Tetragonal Li2TlICl2 from first principles

Li2TlICl2 was derived from Li2TlI3 (P-4m2; itself a constructed crystal) by replacing 66.7% of the I by Cl in an ordered pattern.

The geometry is from HSE06 (our DFT code, 420 eV cutoff) under symmetry constraints. Values from r2SCAN (our DFT code), the machine-learned potential MACE-MPA-0 and r2SCAN+rVV10 (VASP) follow a separate relaxation.

Computing times, on virtual CPUs of a shared AMD EPYC server
Method | k-points | One run
HSE06 (our DFT code) | 4×4×4 | 56 s on 4 CPUs
r2SCAN (our DFT code) | 4×4×4 | 52 s on 1 CPU
r2SCAN+rVV10 (VASP) | 4×4×4 | not given
mBEEF (VASP) | 4×4×4 | not given
HISS (our DFT code) | 3×3×3 | 52 s on 2 CPUs
MACE-MPA-0 | n/a | under 1 s on 1 CPU
One run is the wall time to compute the 12-atom cell from scratch, at fixed geometry with those k-points, plus any analysis of its bands, orbitals and charges, which differs between methods. Semilocal runs correct the energies, forces and stresses of HISS (our DFT code) for a coarse k-mesh, and a single run's time leaves them out.

Spin-orbit coupling is left out of the properties listed below, though the crystal holds I and Tl. The formation energy's elemental references include the I2 molecule.

The crystal is tetragonal, I-42m (No. 121), with a = 5.815 Å, c = 19.483 Å. Its sites are Li 8i (0.225, 0.225, 0.0638); Cl 4c (0, 1/2, 0), 4e (0, 0, 0.1365); I 4e (0, 0, 0.3489); Tl 4d (0, 1/2, 1/4). Li has 3 Cl at 2.33 to 2.41 and 1 I at 2.83 Å; Tl has 4 I at 3.49 Å.

Property | HSE06 | r2SCAN | MACE-MPA-0 | r2SCAN+rVV10
Band gap (eV) | 3.95 | 3.59 | n/a | 3.56
Formation energy (eV/atom) | −1.496 | −1.596 | −1.473 | −1.643
Volume per atom (Å³) | 27.45 | 26.95 | 28.05 | 26.07
Harmonic-mean electron mass (m_e) | 0.556 | 0.542 | n/a | 0.489
Harmonic-mean hole mass (m_e) | 1.14 | 1.19 | n/a | 1.15

In HSE06 the gap is indirect.

At 0 K, HSE06 finds almost no stiffness against one strain. Its HSE06 energy of mixing from Li2TlI3 and Li2TlCl3 in the P-4m2 structure is −3 meV/atom.